Relaxed structures from a DFT study of Rh(CH3C(O)CHC(CH2)O)(C2H4)2 adsorbed on Rh(211)

They can include metastable forms and reference structures, such as a clean host or a free molecule. Learned potentials proposed many of the starting structures, and made any amorphous part.

A slab (C9H14O2Rh121), relaxed in rev-vdW-DF2 with the first 60 atoms held:
146
Lattice="13.4753 0 0 -2.6951 13.2031 0 0 0 25" pbc="T T F"
Rh 6.738 0 6
Rh -0.27 1.32 6
Rh 6.199 2.641 6
Rh -0.808 3.961 6
Rh 5.66 5.281 6
Rh -1.347 6.601 6
Rh 5.121 7.922 6
Rh -1.887 9.242 6
Rh 4.582 10.562 6
Rh -2.426 11.883 6
Rh 2.156 0.44 6.778
Rh 8.624 1.76 6.778
Rh 1.617 3.081 6.778
Rh 8.085 4.401 6.778
Rh 1.078 5.721 6.778
Rh 7.546 7.042 6.778
Rh 0.539 8.362 6.778
Rh 7.007 9.682 6.778
Rh 0 11.002 6.778
Rh 6.468 12.323 6.778
Rh 11.05 0.88 7.556
Rh 4.043 2.2 7.556
Rh 10.511 3.521 7.556
Rh 3.504 4.841 7.556
Rh 9.972 6.161 7.556
Rh 2.965 7.482 7.556
Rh 9.433 8.802 7.556
Rh 2.426 10.122 7.556
Rh 8.894 11.443 7.556
Rh 1.887 12.763 7.556
Rh 0 0 8.334
Rh 6.468 1.32 8.334
Rh -0.539 2.641 8.334
Rh 5.929 3.961 8.334
Rh -1.078 5.281 8.334
Rh 5.39 6.601 8.334
Rh -1.617 7.922 8.334
Rh 4.851 9.242 8.334
Rh -2.156 10.562 8.334
Rh 4.312 11.883 8.334
Rh 8.894 0.44 9.112
Rh 1.887 1.76 9.112
Rh 8.355 3.081 9.112
Rh 1.347 4.401 9.112
Rh 7.816 5.721 9.112
Rh 0.808 7.042 9.112
Rh 7.277 8.362 9.112
Rh 0.27 9.682 9.112
Rh 6.738 11.002 9.112
Rh -0.269 12.323 9.112
Rh 4.312 0.88 9.89
Rh 10.78 2.2 9.89
Rh 3.773 3.521 9.89
Rh 10.241 4.841 9.89
Rh 3.234 6.161 9.89
Rh 9.702 7.482 9.89
Rh 2.695 8.802 9.89
Rh 9.163 10.122 9.89
Rh 2.156 11.443 9.89
Rh 8.624 12.763 9.89
Rh 6.719 0.005 10.636
Rh 13.181 1.319 10.65
Rh 6.175 2.642 10.65
Rh 12.65 3.958 10.649
Rh 5.107 7.911 10.648
Rh 5.639 5.278 10.653
Rh 12.111 6.6 10.652
Rh 11.577 9.238 10.653
Rh 4.564 10.555 10.658
Rh 11.033 11.875 10.652
Rh 2.121 0.428 11.402
Rh 8.602 1.747 11.395
Rh 1.592 3.072 11.398
Rh 8.053 4.398 11.392
Rh 1.049 5.718 11.402
Rh 7.512 7.047 11.418
Rh 0.514 8.359 11.398
Rh 6.971 9.67 11.447
Rh -0.019 10.995 11.397
Rh 6.438 12.295 11.43
Rh 11.06 0.858 12.2
Rh 4.044 2.177 12.206
Rh 10.516 3.51 12.172
Rh 3.5 4.845 12.198
Rh 9.97 6.174 12.167
Rh 2.959 7.5 12.199
Rh 9.424 8.815 12.194
Rh 2.424 10.121 12.17
Rh 8.879 11.432 12.191
Rh 1.888 12.747 12.188
Rh 13.456 0.007 13.022
Rh 6.487 1.332 13.006
Rh -0.536 2.643 13.034
Rh 5.93 3.956 13.037
Rh 12.39 5.277 13.032
Rh 5.389 6.595 13.015
Rh -1.61 7.933 13.038
Rh 4.84 9.226 13.029
Rh -2.135 10.572 13.029
Rh 4.298 11.907 12.994
Rh 8.9 0.46 13.698
Rh 1.874 1.75 13.696
Rh 8.343 3.081 13.69
Rh 1.33 4.395 13.696
Rh 7.809 5.702 13.689
Rh 0.786 7.038 13.692
Rh 0.273 9.689 13.702
Rh -0.313 12.327 13.69
Rh 7.27 8.315 13.813
Rh 6.699 11.016 13.79
Rh 4.296 0.878 14.448
Rh 10.727 2.221 14.412
Rh 3.71 3.501 14.417
Rh 10.195 4.821 14.405
Rh 3.179 6.139 14.417
Rh 9.7 7.416 14.405
Rh 2.647 8.776 14.506
Rh 9.218 10.099 14.453
Rh 2.1 11.468 14.465
Rh 8.618 12.769 14.473
Rh 4.368 10.576 15.365
C 6.836 8.293 15.915
H 5.758 8.124 15.987
O 6.452 10.667 16.004
C 7.275 9.654 16.149
H 4.639 13.059 16.052
H 5.026 0.597 16.171
C 2.502 12.649 16.172
H 7.439 7.51 16.389
C 3.916 12.33 16.45
O 8.774 12.329 16.431
C 2.959 8.299 16.53
C 8.665 9.896 16.514
H -2.102 11.889 16.51
H 3.513 7.341 16.59
C 9.357 11.159 16.573
H 1.917 8.178 16.863
H 9.195 9.039 16.942
H 1.777 12.24 16.894
C 3.674 9.471 17.047
H 11.243 10.199 17.085
C 10.769 11.189 17.105
H 4.142 12.062 17.492
H 4.631 9.278 17.553
H 3.04 10.149 17.632
H 10.746 11.562 18.144
